Relaxed point defects in HgN3 (P21/c)

Each is one defect in a periodic cell, named by the atoms that it adds and removes. Nearby atoms may have rearranged, and its site needn't be the most stable one. Unless it was free, the lattice is the bulk crystal's, which may come from another functional.

One interstitial N atom (Hg20N61, charge +1), loosely relaxed in r2SCAN+rVV10:
81
Lattice="8.2661 0 5.7972 9.1119 0 -5.833 0 12.4879 0" pbc="T T T"
Hg 8.977 0.42 -4.477
Hg 8.09 6.816 -4.183
N 6.548 9.163 -3.999
N 9.893 8.998 -3.722
N 6.947 10.178 -3.615
N 10.264 10.064 -3.472
N 10.658 11.189 -3.271
N 7.368 11.26 -3.276
N 5.267 1.348 -2.653
N 12.095 1.298 -2.65
N 8.71 1.286 -2.501
N 12.54 2.378 -2.351
N 5.715 2.422 -2.341
N 9.125 2.403 -2.312
N 9.515 3.465 -2.066
N 6.137 3.438 -1.973
N 12.963 3.4 -1.999
Hg 4.389 5.611 -1.799
Hg 11.343 5.723 -1.762
Hg 14.785 5.734 -1.798
Hg 7.907 5.801 -1.819
Hg 7.014 12.023 -1.267
Hg 3.723 12.032 -1.175
Hg 10.548 11.971 -1.241
Hg 13.968 11.981 -1.196
N 5.389 9.521 -1.04
N 8.878 9.729 -0.83
N 5.726 8.458 -0.721
N 16.306 8.727 -0.716
N 12.334 9.665 -0.722
N 2.108 9.757 -0.585
N 12.735 8.593 -0.527
N 9.273 8.676 -0.539
N 6.114 7.354 -0.431
N 13.152 7.474 -0.364
N 16.617 7.593 -0.439
N 2.401 8.647 -0.435
N 2.706 7.482 -0.313
N 9.694 7.571 -0.308
N 7.689 5.011 0.247
N 14.623 4.993 0.248
N 4.099 4.859 0.26
N 0.616 5.007 0.274
N 11.079 4.98 0.301
N 1.052 3.911 0.527
N 8.082 3.906 0.515
N 15.044 3.899 0.524
N 4.561 3.792 0.569
N 11.481 3.879 0.569
N 1.464 2.872 0.838
N 8.463 2.854 0.828
N 5.004 2.783 0.937
N 11.882 2.835 0.884
N 15.451 2.862 0.851
Hg 6.801 0.6 1.049
Hg 10.41 0.64 1.037
Hg 13.843 0.599 1.113
Hg 3.334 0.534 1.162
N 6.85 9.937 1.309
Hg 5.833 6.489 1.583
Hg 12.969 6.603 1.651
Hg 2.454 6.674 1.705
Hg 9.455 6.702 1.679
N 6.981 8.981 1.865
N 4.054 9.018 2.184
N 11.773 8.958 2.248
N 9.367 9.858 2.358
N 4.379 10.104 2.428
N 12.031 10.073 2.43
N 4.769 11.232 2.603
N 12.238 11.25 2.582
N 9.331 10.915 2.708
N 10.034 1.255 3.124
N 6.724 1.139 3.164
N 6.993 2.299 3.412
N 10.424 2.357 3.449
N 7.273 3.377 3.718
N 10.81 3.39 3.786
Hg 9.167 5.868 4.085
Hg 8.607 0.075 4.675
N 6.908 9.804 4.791

One interstitial N atom (Hg20N61, charge +3), loosely relaxed in r2SCAN+rVV10:
81
Lattice="8.2661 0 5.7972 9.1119 0 -5.833 0 12.4879 0" pbc="T T T"
Hg 9.058 0.547 -4.783
Hg 11.423 6.604 -4.062
Hg 8.055 6.823 -4.105
N 9.984 9.09 -3.871
N 6.544 9.064 -3.561
N 10.449 10.102 -3.546
N 6.988 10.129 -3.43
N 10.945 11.17 -3.274
N 7.425 11.25 -3.341
N 8.786 1.306 -2.736
N 12.358 1.248 -2.631
N 12.634 2.42 -2.47
N 5.294 1.119 -2.438
N 9.147 2.41 -2.413
N 5.647 2.272 -2.316
N 12.926 3.518 -2.254
N 6.004 3.359 -2.142
N 9.496 3.457 -2.058
Hg 7.846 5.671 -1.809
Hg 4.35 5.685 -1.649
Hg 11.29 5.773 -1.632
Hg 14.62 5.941 -1.431
Hg 3.42 12.14 -1.301
Hg 7.477 12.229 -1.347
Hg 14.3 0.23 -1.16
Hg 10.724 11.902 -1.248
N 8.881 9.643 -0.958
N 12.529 9.643 -0.976
N 5.535 10.436 -0.965
N 15.821 9.718 -0.949
N 2.141 9.64 -0.845
N 9.204 8.58 -0.627
N 12.859 8.612 -0.572
N 16.188 8.67 -0.613
N 2.344 8.538 -0.53
N 5.522 9.465 -0.355
N 2.569 7.385 -0.27
N 9.535 7.454 -0.341
N 16.569 7.556 -0.338
N 13.216 7.514 -0.199
N 5.479 8.227 -0.028
N 7.505 4.842 0.237
N 0.676 4.945 0.314
N 4.221 4.847 0.378
N 11.133 4.979 0.387
N 4.573 3.698 0.492
N 1.105 3.841 0.533
N 8.076 3.813 0.539
N 14.508 4.936 0.549
N 14.967 3.824 0.636
N 11.57 3.867 0.572
N 4.941 2.611 0.672
N 1.517 2.791 0.81
N 11.986 2.811 0.808
N 15.395 2.753 0.778
N 8.613 2.841 0.856
Hg 7.037 0.557 1.043
Hg 3.27 0.521 1.132
Hg 10.428 0.5 1.06
N 5.037 7.865 1.148
Hg 13.733 0.234 1.338
Hg 9.426 6.821 1.75
Hg 12.828 6.756 1.824
N 7.695 9.048 1.886
N 11.199 9.082 1.898
Hg 6.381 5.685 2.015
N 4.757 8.677 2.148
N 5 9.927 2.076
N 8.16 10.054 2.243
N 11.639 10.101 2.229
N 5.073 11.039 2.342
N 8.636 11.117 2.546
N 12.107 11.171 2.533
N 6.554 1.218 3.087
N 10.163 1.24 3.129
N 7.044 2.277 3.442
N 10.499 2.378 3.378
N 10.807 3.453 3.672
N 7.504 3.271 3.802
Hg 9.145 5.796 4.101
Hg 8.445 11.811 4.616

One interstitial N atom (Hg20N61, charge -1), loosely relaxed in r2SCAN+rVV10:
81
Lattice="8.2661 0 5.7972 9.1119 0 -5.833 0 12.4879 0" pbc="T T T"
Hg 9.119 0.597 -4.762
Hg 8.184 6.693 -4.126
N 6.495 9.045 -3.794
N 9.813 9.006 -3.789
N 10.242 10.057 -3.558
N 6.917 10.089 -3.513
N 10.708 11.155 -3.375
N 7.37 11.181 -3.28
N 12.22 1.08 -2.667
N 8.808 1.212 -2.682
N 5.313 1.316 -2.552
N 12.645 2.153 -2.355
N 9.165 2.309 -2.339
N 5.697 2.425 -2.298
N 13.071 3.196 -2.036
N 6.076 3.487 -2.011
N 9.496 3.344 -1.933
Hg 11.411 5.33 -1.771
Hg 4.467 5.718 -1.764
Hg 14.841 5.73 -1.747
Hg 8.008 5.765 -1.738
Hg 7.108 11.988 -1.251
Hg 10.608 12.026 -1.34
Hg 3.554 12.151 -1.323
Hg 14.125 12.001 -1.149
N 5.667 9.668 -0.98
N 12.206 9.56 -0.933
N 8.95 9.663 -0.845
N 5.985 8.598 -0.664
N 16.029 9.783 -0.668
N 9.31 8.599 -0.557
N 12.683 8.552 -0.617
N 16.287 8.666 -0.5
N 6.286 7.466 -0.373
N 16.58 7.503 -0.368
N 9.699 7.479 -0.33
N 13.194 7.495 -0.345
N 4.208 4.955 0.267
N 7.717 4.959 0.301
N 14.594 4.965 0.319
N 0.793 5.089 0.337
N 11.136 4.833 0.441
N 4.542 3.81 0.474
N 3.099 8.402 0.517
N 8.104 3.856 0.572
N 15.054 3.89 0.6
N 1.183 3.977 0.613
N 4.847 2.723 0.727
N 11.569 3.749 0.714
N 8.48 2.802 0.893
N 1.562 2.933 0.942
N 15.501 2.869 0.929
Hg 10.357 0.5 1.021
Hg 6.795 0.665 1.005
N 11.998 2.699 0.986
N 3.783 9.286 0.984
Hg 13.908 0.584 1.174
Hg 3.771 12.114 1.235
Hg 5.97 6.736 1.712
Hg 9.463 6.698 1.691
Hg 12.901 6.746 1.682
Hg 2.793 6.707 1.908
N 11.39 9.057 1.894
N 7.83 9.118 1.986
N 4.556 8.892 2.144
N 11.716 10.144 2.152
N 8.085 10.228 2.207
N 12.04 11.28 2.376
N 8.376 11.384 2.395
N 4.942 11.061 2.787
N 5.041 9.803 2.902
N 10.086 1.253 3.118
N 6.518 1.39 3.083
N 10.45 2.366 3.41
N 6.969 2.457 3.412
N 10.808 3.418 3.738
N 7.408 3.46 3.8
Hg 9.22 5.749 4.076
N 9.918 8.854 4.278
N 9.802 9.953 4.426
Hg 8.257 12.265 4.436

One interstitial N atom (Hg20N61, charge +2, atomic moments summing to 0.7 μB), loosely relaxed in r2SCAN+rVV10:
81
Lattice="8.2661 0 5.7972 9.1119 0 -5.833 0 12.4879 0" pbc="T T T"
Hg 9.068 0.562 -4.763
Hg 11.48 6.632 -4.099
Hg 8.089 6.819 -4.086
N 9.991 9.074 -3.872
N 6.549 9.079 -3.615
N 10.435 10.097 -3.553
N 6.976 10.147 -3.457
N 10.908 11.175 -3.288
N 7.402 11.269 -3.338
N 12.373 1.206 -2.669
N 8.813 1.314 -2.718
N 5.289 1.187 -2.494
N 12.643 2.375 -2.487
N 9.152 2.427 -2.408
N 5.652 2.331 -2.342
N 12.923 3.473 -2.255
N 6.006 3.414 -2.135
N 9.478 3.484 -2.053
Hg 7.844 5.703 -1.783
Hg 11.321 5.784 -1.686
Hg 4.356 5.73 -1.642
Hg 14.654 5.858 -1.366
Hg 10.68 11.932 -1.259
Hg 3.447 12.134 -1.317
Hg 7.366 12.205 -1.333
Hg 14.235 0.093 -1.221
N 8.911 9.66 -0.966
N 12.531 9.661 -0.957
N 5.48 10.177 -1.031
N 2.021 9.624 -0.906
N 15.839 9.709 -0.935
N 2.275 8.535 -0.59
N 9.236 8.595 -0.637
N 12.855 8.625 -0.563
N 16.202 8.659 -0.601
N 9.572 7.47 -0.355
N 5.497 9.225 -0.388
N 2.55 7.391 -0.326
N 16.581 7.544 -0.328
N 13.203 7.521 -0.2
N 5.571 8.068 0.075
N 0.643 4.949 0.306
N 7.485 4.89 0.262
N 11.142 4.994 0.342
N 4.218 4.874 0.368
N 4.583 3.729 0.49
N 1.096 3.857 0.543
N 11.576 3.885 0.542
N 8.059 3.858 0.553
N 14.504 4.918 0.625
N 4.962 2.649 0.681
N 14.966 3.806 0.7
N 15.4 2.736 0.827
N 1.532 2.822 0.836
N 11.989 2.83 0.791
N 8.601 2.888 0.86
Hg 3.286 0.497 1.09
Hg 7.017 0.547 1.059
Hg 10.404 0.531 1.057
Hg 13.759 0.325 1.303
N 5.068 7.766 1.294
Hg 9.437 6.831 1.733
Hg 12.821 6.798 1.84
N 7.759 9.05 1.91
N 11.21 9.12 1.895
Hg 6.358 5.682 2.062
N 4.711 8.705 2.193
N 5.064 9.9 2.154
N 11.63 10.155 2.207
N 8.2 10.071 2.251
N 5.185 11.025 2.376
N 8.649 11.151 2.538
N 12.069 11.243 2.484
N 6.561 1.193 3.099
N 10.107 1.293 3.093
N 10.47 2.417 3.351
N 7.046 2.246 3.47
N 10.804 3.483 3.659
N 7.507 3.234 3.849
Hg 9.146 5.767 4.082
Hg 8.451 11.859 4.6

One interstitial N atom (Hg20N61, charge -2, atomic moments summing to 0.7 μB), loosely relaxed in r2SCAN+rVV10:
81
Lattice="8.2661 0 5.7972 9.1119 0 -5.833 0 12.4879 0" pbc="T T T"
Hg 9.048 0.418 -4.552
Hg 8.147 6.827 -4.138
N 6.496 9.1 -3.813
N 10.07 9.061 -3.77
N 10.418 10.134 -3.48
N 6.859 10.152 -3.478
N 10.787 11.256 -3.259
N 7.235 11.257 -3.187
N 5.329 1.279 -2.606
N 8.721 1.304 -2.548
N 12.075 1.413 -2.503
N 5.757 2.38 -2.362
N 9.127 2.421 -2.36
N 12.474 2.482 -2.161
N 6.161 3.424 -2.057
N 9.511 3.493 -2.129
N 12.914 3.53 -1.86
Hg 4.381 5.813 -1.896
Hg 11.466 5.665 -1.808
Hg 7.931 5.851 -1.759
Hg 13.947 12.182 -1.304
Hg 10.581 12.088 -1.225
N 1.795 9.537 -1.089
Hg 3.339 11.689 -1.11
Hg 6.968 11.99 -1.103
N 12.395 9.75 -0.994
N 5.424 9.708 -0.899
N 8.901 9.733 -0.9
N 15.806 9.739 -0.92
N 2.275 8.555 -0.691
N 12.788 8.689 -0.731
N 5.87 8.662 -0.624
N 9.282 8.674 -0.616
N 16.243 8.708 -0.61
N 13.202 7.582 -0.502
N 2.778 7.518 -0.366
N 6.334 7.588 -0.38
N 9.681 7.563 -0.378
N 16.706 7.627 -0.352
N 4.333 5.182 0.13
N 4.403 3.922 0.313
N 0.798 5.007 0.295
N 11.092 4.997 0.275
N 7.77 5.076 0.274
N 14.748 5.06 0.32
N 1.09 3.857 0.514
N 8.128 3.955 0.535
Hg 3.765 1.099 0.65
N 11.521 3.914 0.581
N 15.094 3.935 0.568
N 1.369 2.763 0.779
N 8.474 2.895 0.851
N 11.931 2.883 0.922
N 15.429 2.859 0.854
Hg 13.801 0.545 1.131
Hg 10.348 0.477 1.175
Hg 6.977 0.468 1.297
N 5.268 3.52 1.323
Hg 5.793 6.371 1.538
Hg 12.892 6.814 1.558
N 5.264 2.346 1.685
Hg 2.568 6.72 1.678
Hg 9.418 6.825 1.688
N 11.258 9.025 1.811
N 7.818 9.065 2.029
N 4.338 9.199 1.973
N 11.665 10.075 2.12
N 8.251 10.095 2.347
N 4.722 10.252 2.269
N 12.069 11.158 2.434
N 5.136 11.357 2.52
N 8.689 11.183 2.625
N 10.07 1.327 3.174
N 10.465 2.442 3.382
N 6.983 1.09 3.47
N 10.837 3.512 3.639
N 7.248 2.248 3.662
N 7.507 3.361 3.865
Hg 9.23 5.735 4.018
Hg 5.889 5.836 4.059
Hg 8.471 11.917 4.729

Hg in place of one N atom (Hg21N59, charge +1), loosely relaxed in r2SCAN+rVV10:
80
Lattice="8.2661 0 5.7972 9.1119 0 -5.833 0 12.4879 0" pbc="T T T"
Hg 8.95 0.543 -4.75
Hg 8.205 6.715 -4.176
N 6.532 8.863 -3.867
N 9.92 9.108 -3.865
N 6.766 9.952 -3.535
N 10.337 10.139 -3.536
N 10.78 11.226 -3.255
N 7.016 11.09 -3.236
N 12.344 1.23 -2.616
N 5.008 1.287 -2.639
N 5.491 2.35 -2.357
N 12.768 2.337 -2.386
Hg 8.314 1.27 -2.222
N 13.149 3.393 -2.096
N 5.988 3.352 -2.033
N 10.018 3.985 -1.892
Hg 7.812 5.866 -1.781
Hg 4.418 5.693 -1.714
Hg 14.931 5.717 -1.743
Hg 11.662 6.115 -1.677
N 10.208 2.94 -1.543
Hg 10.578 11.917 -1.182
Hg 3.417 11.989 -1.201
Hg 14.032 12.011 -1.197
Hg 6.713 11.594 -1.084
N 5.28 9.51 -0.987
N 1.876 9.642 -0.944
N 8.851 9.686 -0.902
N 15.885 9.655 -0.929
N 12.399 9.787 -0.829
N 5.764 8.516 -0.623
N 2.282 8.599 -0.639
N 9.231 8.623 -0.624
N 16.29 8.604 -0.649
N 12.798 8.74 -0.523
N 2.705 7.499 -0.383
N 9.628 7.509 -0.397
N 16.712 7.5 -0.416
N 6.253 7.469 -0.308
N 13.21 7.638 -0.269
N 7.642 4.905 0.218
N 7.945 3.752 0.349
N 0.721 4.96 0.285
N 4.169 4.952 0.33
N 14.655 5.005 0.301
N 11.358 5.205 0.344
N 8.245 2.635 0.506
N 15.024 3.882 0.544
N 4.565 3.837 0.565
N 1.109 3.869 0.612
N 11.656 4.057 0.569
N 4.945 2.777 0.843
N 15.37 2.816 0.842
N 11.918 2.951 0.81
N 1.476 2.836 1.002
Hg 10.29 0.499 1.128
Hg 6.721 0.391 1.173
Hg 3.315 0.48 1.162
Hg 13.706 0.455 1.165
Hg 5.998 6.698 1.745
Hg 9.441 6.689 1.656
Hg 2.539 6.825 1.687
Hg 12.955 6.832 1.798
N 4.385 9.037 2.039
N 7.795 9.037 1.971
N 11.204 9.03 1.984
N 8.179 10.094 2.249
N 4.755 10.093 2.347
N 11.571 10.087 2.296
N 8.575 11.214 2.473
N 5.144 11.205 2.601
N 11.955 11.198 2.556
N 9.957 1.301 3.132
N 6.609 1.247 3.18
N 7.025 2.357 3.399
N 10.412 2.376 3.437
N 7.425 3.407 3.685
N 10.841 3.39 3.8
Hg 9.266 5.719 4.035
Hg 8.341 11.963 4.521

Hg in place of one N atom (Hg21N59, charge -1), loosely relaxed in r2SCAN+rVV10:
80
Lattice="8.2661 0 5.7972 9.1119 0 -5.833 0 12.4879 0" pbc="T T T"
Hg 9.133 1.141 -4.299
Hg 7.994 6.908 -4.055
N 9.881 9.199 -4.06
N 6.44 9.102 -3.925
N 10.399 10.132 -3.596
N 6.817 10.108 -3.471
N 10.949 11.112 -3.177
Hg 9.405 3.795 -3.09
N 7.203 11.172 -3.073
N 5.314 1.241 -2.488
N 12.269 1.285 -2.51
N 12.662 2.409 -2.352
N 5.735 2.345 -2.259
N 13.029 3.494 -2.144
N 6.137 3.402 -1.985
Hg 11.259 5.734 -1.849
Hg 14.808 5.736 -1.763
Hg 4.383 5.688 -1.726
Hg 7.792 5.879 -1.692
N 8.824 1.231 -1.407
N 1.859 9.564 -1.159
N 8.907 9.704 -1.097
Hg 3.321 11.981 -1.106
Hg 14.299 11.984 -1.099
N 9.263 2.158 -0.957
Hg 10.833 11.618 -1.04
Hg 6.8 11.76 -0.964
N 5.249 9.646 -0.923
N 12.603 9.645 -0.853
N 16.195 8.457 -0.761
N 9.285 8.656 -0.766
N 2.323 8.585 -0.743
N 12.801 8.533 -0.591
N 5.684 8.615 -0.609
N 9.675 7.558 -0.464
N 13.027 7.372 -0.375
N 16.638 7.401 -0.362
N 2.806 7.542 -0.381
N 6.124 7.535 -0.33
N 2 2.811 0.118
N 1.51 3.858 0.066
N 0.962 4.936 0.097
N 11.044 4.899 0.202
N 4.243 4.977 0.327
N 14.523 5.023 0.3
N 11.484 3.787 0.371
N 7.554 5.162 0.367
N 14.811 3.875 0.524
N 11.901 2.724 0.578
N 4.657 3.871 0.578
N 15.1 2.782 0.778
N 7.936 4.086 0.768
N 5.037 2.821 0.887
N 8.281 3.089 1.24
Hg 10.465 0.213 1.263
Hg 3.229 0.442 1.286
Hg 6.811 0.449 1.331
Hg 13.918 0.405 1.283
Hg 12.781 6.59 1.669
Hg 5.906 6.822 1.745
Hg 2.424 6.865 1.68
Hg 9.345 7.009 1.653
N 7.797 9.094 1.733
N 11.356 9.06 1.932
N 4.353 9.124 2.046
N 8.227 10.14 2.064
N 11.731 10.081 2.338
N 4.751 10.167 2.365
N 8.624 11.209 2.398
N 5.141 11.271 2.637
N 12.124 11.163 2.687
N 10.179 1.311 3.123
N 10.536 2.461 3.141
N 10.846 3.577 3.211
N 6.484 1.362 3.294
N 6.93 2.432 3.601
Hg 9.189 5.894 3.941
N 7.345 3.46 3.951
N 6.668 9.435 4.617
Hg 8.31 11.872 5.052

Hg in place of one N atom (Hg21N59, charge -3), loosely relaxed in r2SCAN+rVV10:
80
Lattice="8.2661 0 5.7972 9.1119 0 -5.833 0 12.4879 0" pbc="T T T"
Hg 8.986 0.251 -4.59
Hg 7.857 7.137 -4.082
N 10.025 8.981 -3.889
N 6.561 10.149 -3.716
N 10.544 9.976 -3.558
N 6.912 11.238 -3.409
N 11.089 10.995 -3.252
N 12.253 1.276 -2.657
N 8.902 0.612 -2.558
N 5.224 1.343 -2.598
N 12.723 2.352 -2.397
N 5.607 2.458 -2.354
N 13.152 3.383 -2.076
N 6.001 3.513 -2.067
Hg 11.222 5.396 -2.123
Hg 8.197 5.575 -2.055
Hg 9.317 2.527 -1.992
Hg 14.883 5.779 -1.709
Hg 4.538 5.873 -1.682
Hg 10.475 11.995 -1.251
Hg 7.246 12.404 -1.294
N 9.678 4.329 -1.153
Hg 3.547 11.931 -1.207
Hg 13.924 11.988 -1.188
N 15.742 9.754 -1.122
N 8.882 9.638 -0.959
N 1.888 9.733 -0.978
N 12.386 9.581 -0.931
N 16.164 8.718 -0.795
N 5.489 9.704 -0.845
N 12.764 8.518 -0.654
N 9.286 8.587 -0.665
N 2.341 8.697 -0.693
N 5.852 8.642 -0.551
N 16.594 7.645 -0.474
N 13.148 7.407 -0.403
N 9.725 7.489 -0.448
N 2.797 7.621 -0.431
N 6.24 7.525 -0.311
N 14.621 4.912 0.296
N 4.166 4.979 0.289
N 0.693 5.078 0.25
N 4.517 3.852 0.503
N 7.369 4.884 0.538
N 15.085 3.846 0.588
N 1.134 4.004 0.563
N 11.486 5 0.725
N 4.846 2.768 0.763
N 7.78 3.797 0.802
N 11.734 3.847 0.822
N 11.975 2.695 0.865
N 15.52 2.824 0.938
N 8.215 2.73 1.019
N 1.543 2.985 0.952
Hg 3.259 0.497 1.118
Hg 10.377 0.492 1.144
Hg 13.748 0.633 1.111
Hg 6.664 0.456 1.155
Hg 9.425 6.492 1.493
Hg 6.054 6.699 1.735
Hg 12.957 6.744 1.702
Hg 2.762 6.939 1.745
N 14.477 9.087 1.731
N 11.193 9.049 1.943
N 4.426 9.099 1.958
N 7.855 9.054 1.966
N 8.196 10.13 2.24
N 11.605 10.082 2.273
N 4.757 10.16 2.29
N 12.04 11.172 2.547
N 8.553 11.255 2.475
N 5.102 11.272 2.579
N 10.07 1.267 3.226
N 6.465 1.271 3.259
N 6.932 2.342 3.542
N 10.472 2.368 3.49
N 10.863 3.42 3.794
N 7.38 3.364 3.868
Hg 9.239 5.754 3.973
Hg 8.304 12.017 4.56

Hg in place of one N atom (Hg21N59, charge +2, atomic moments summing to 0.7 μB), loosely relaxed in r2SCAN+rVV10:
80
Lattice="8.2661 0 5.7972 9.1119 0 -5.833 0 12.4879 0" pbc="T T T"
N 10.105 3.572 -5.034
Hg 8.924 0.514 -4.745
Hg 11.573 6.816 -4.099
Hg 8.048 6.854 -3.998
N 9.904 9.086 -3.793
N 6.551 9.135 -3.711
N 10.343 10.121 -3.505
N 6.953 10.197 -3.471
N 10.808 11.208 -3.271
N 7.371 11.314 -3.296
N 8.775 1.338 -2.719
N 12.147 1.332 -2.653
N 5.274 1.297 -2.556
N 9.175 2.432 -2.41
N 12.59 2.416 -2.363
N 5.648 2.418 -2.305
N 9.557 3.466 -2.052
N 13.015 3.438 -2.016
N 6.017 3.476 -2.005
Hg 11.404 5.796 -1.762
Hg 4.304 5.713 -1.731
Hg 7.859 5.746 -1.701
Hg 14.762 5.654 -1.697
Hg 3.223 12.391 -1.39
Hg 7.383 12.286 -1.316
Hg 10.618 11.994 -1.242
Hg 13.963 12.083 -1.198
N 5.204 9.369 -0.998
N 8.835 9.727 -0.898
N 15.803 9.652 -0.823
N 9.275 8.68 -0.67
N 2.001 9.829 -0.699
N 5.737 8.414 -0.585
N 12.319 9.762 -0.634
N 9.739 7.577 -0.503
N 16.238 8.623 -0.545
N 2.301 8.733 -0.478
N 12.727 8.701 -0.41
N 6.284 7.404 -0.254
N 16.678 7.524 -0.257
N 2.599 7.569 -0.312
N 13.165 7.59 -0.233
N 0.787 4.567 0.347
N 4.141 4.968 0.324
N 7.672 4.99 0.341
N 11.095 5.043 0.269
N 14.621 5.01 0.386
Hg 5.211 11.384 0.354
N 4.509 3.841 0.539
N 8.134 3.918 0.611
N 14.991 3.89 0.638
N 11.556 3.968 0.569
N 4.862 2.764 0.803
N 15.355 2.831 0.941
N 8.596 2.901 0.932
N 12 2.951 0.898
Hg 10.41 0.6 1.061
Hg 2.965 0.758 1.075
Hg 7.156 0.841 1.088
Hg 13.768 0.579 1.164
Hg 9.584 6.735 1.499
Hg 5.971 6.563 1.759
Hg 12.898 6.798 1.778
N 7.655 9.172 1.94
N 11.209 9.133 2.169
N 8.089 10.202 2.251
N 11.578 10.212 2.375
N 8.55 11.292 2.505
N 11.981 11.339 2.535
N 4.297 8.726 2.578
N 4.651 9.82 2.719
N 5.056 10.959 2.758
N 6.577 1.359 3.143
N 10.05 1.434 3.091
N 10.344 2.59 3.32
N 6.972 2.446 3.505
N 10.601 3.684 3.591
N 7.353 3.467 3.897
Hg 8.884 6.567 3.954
Hg 8.232 12.059 4.507

Hg in place of one N atom (Hg21N59, charge -2, atomic moments summing to 0.7 μB), loosely relaxed in r2SCAN+rVV10:
80
Lattice="8.2661 0 5.7972 9.1119 0 -5.833 0 12.4879 0" pbc="T T T"
Hg 8.957 0.197 -4.623
Hg 8.108 6.815 -4.046
N 6.36 8.835 -3.795
N 10.036 9.044 -3.84
N 6.653 9.949 -3.585
N 10.575 10.031 -3.519
N 6.955 11.083 -3.396
N 11.138 11.045 -3.227
N 8.873 0.608 -2.595
N 5.183 1.276 -2.607
N 12.305 1.295 -2.637
N 5.597 2.38 -2.365
N 12.685 2.411 -2.397
Hg 9.19 2.561 -2.179
Hg 11.128 5.551 -2.182
N 6.02 3.421 -2.074
N 13.034 3.48 -2.105
Hg 4.425 5.778 -1.768
Hg 14.854 5.756 -1.677
Hg 7.727 5.873 -1.636
N 9.483 4.433 -1.515
Hg 10.508 12.1 -1.283
Hg 7.238 12.31 -1.336
Hg 3.541 11.951 -1.189
Hg 13.988 12.008 -1.206
N 15.772 9.606 -0.965
N 1.883 9.731 -1.008
N 12.435 9.609 -0.91
N 5.448 9.684 -0.86
N 8.928 9.704 -0.888
N 2.358 8.706 -0.727
N 12.802 8.542 -0.638
N 9.301 8.64 -0.612
N 16.227 8.588 -0.639
N 2.842 7.639 -0.469
N 5.833 8.637 -0.55
N 13.178 7.423 -0.402
N 9.695 7.518 -0.405
N 16.699 7.517 -0.354
N 6.232 7.534 -0.263
N 14.644 4.92 0.347
N 0.679 5.024 0.261
N 4.139 4.985 0.26
N 11.335 4.997 0.434
N 4.522 3.874 0.507
N 7.305 4.976 0.491
N 15.087 3.831 0.6
N 1.148 3.964 0.58
N 7.828 3.921 0.719
N 11.653 3.869 0.655
N 4.887 2.812 0.804
N 11.983 2.761 0.852
N 15.512 2.794 0.908
N 8.353 2.903 0.931
N 1.576 2.958 0.978
Hg 6.694 0.444 1.115
Hg 3.281 0.518 1.134
Hg 10.397 0.484 1.147
Hg 13.76 0.485 1.158
Hg 9.487 6.663 1.611
Hg 12.893 6.667 1.644
Hg 2.777 7.007 1.683
Hg 5.995 6.75 1.803
N 11.236 9.05 1.942
N 4.438 9.131 1.939
N 7.845 9.02 2.001
N 8.193 10.102 2.248
N 11.633 10.087 2.28
N 4.809 10.172 2.291
N 8.555 11.229 2.456
N 12.046 11.182 2.563
N 5.2 11.266 2.59
N 6.501 1.306 3.191
N 10.045 1.265 3.211
N 6.947 2.386 3.47
N 10.445 2.367 3.476
N 7.374 3.418 3.798
N 10.833 3.42 3.778
Hg 9.221 5.758 4.006
Hg 8.3 11.998 4.518

N in place of one Hg atom (Hg19N61, charge -3), loosely relaxed in r2SCAN+rVV10:
80
Lattice="8.2661 0 5.7972 9.1119 0 -5.833 0 12.4879 0" pbc="T T T"
N 9.082 0.92 -5.776
N 7.545 3.286 -4.59
Hg 10.742 0.835 -4.513
Hg 8.084 6.801 -4.077
N 9.898 8.922 -3.768
N 6.423 9.002 -3.833
N 6.884 10.005 -3.461
N 10.297 9.969 -3.433
N 10.733 11.04 -3.151
N 7.4 11.035 -3.134
N 5.743 1.155 -2.99
N 12.103 1.17 -2.803
N 5.875 2.258 -2.538
N 12.525 2.257 -2.518
N 8.823 1.233 -2.31
N 12.993 3.271 -2.186
N 9.164 2.351 -2.097
N 5.993 3.323 -2.073
N 9.537 3.452 -1.907
Hg 7.939 5.526 -1.829
Hg 11.468 5.593 -1.825
Hg 4.478 5.697 -1.776
Hg 14.879 5.742 -1.787
Hg 6.883 11.973 -1.191
Hg 10.542 11.954 -1.13
N 12.254 9.578 -0.973
N 5.371 9.567 -0.948
N 15.835 9.769 -0.859
N 8.856 9.604 -0.837
N 1.861 9.655 -0.85
Hg 13.745 12.113 -0.771
N 12.689 8.551 -0.661
N 5.818 8.545 -0.631
N 9.266 8.543 -0.608
N 2.294 8.617 -0.574
N 16.18 8.694 -0.592
Hg 3.662 12.158 -0.487
N 9.696 7.432 -0.421
N 6.284 7.464 -0.363
N 13.141 7.467 -0.385
N 16.544 7.566 -0.363
N 2.745 7.521 -0.328
N 14.504 4.994 0.234
N 7.687 4.879 0.279
N 11.189 4.887 0.252
N 4.322 4.993 0.286
N 0.566 5.162 0.252
N 4.618 3.838 0.484
N 11.663 3.815 0.54
N 8.088 3.777 0.572
N 4.876 2.735 0.717
N 15.17 4.094 0.682
N 1.226 4.266 0.717
N 8.472 2.734 0.9
N 12.131 2.803 0.861
Hg 15.518 0.64 1.103
Hg 6.509 0.399 1.187
Hg 10.759 0.372 1.266
N 1.857 3.466 1.262
Hg 9.465 6.687 1.617
Hg 5.955 6.74 1.684
Hg 12.85 6.814 1.706
Hg 2.582 6.907 1.792
N 4.353 8.947 2.002
N 11.271 8.905 2.035
N 7.795 8.974 2.035
N 4.768 10.017 2.287
N 8.211 10.029 2.277
N 11.669 9.993 2.271
N 8.654 11.133 2.453
N 12.066 11.082 2.515
N 5.181 11.085 2.583
N 6.409 1.326 3.165
N 10.33 1.305 3.209
N 6.869 2.413 3.382
N 10.583 2.445 3.465
N 7.306 3.451 3.678
N 10.819 3.541 3.789
Hg 9.205 5.806 4.022
Hg 8.414 12.075 4.334
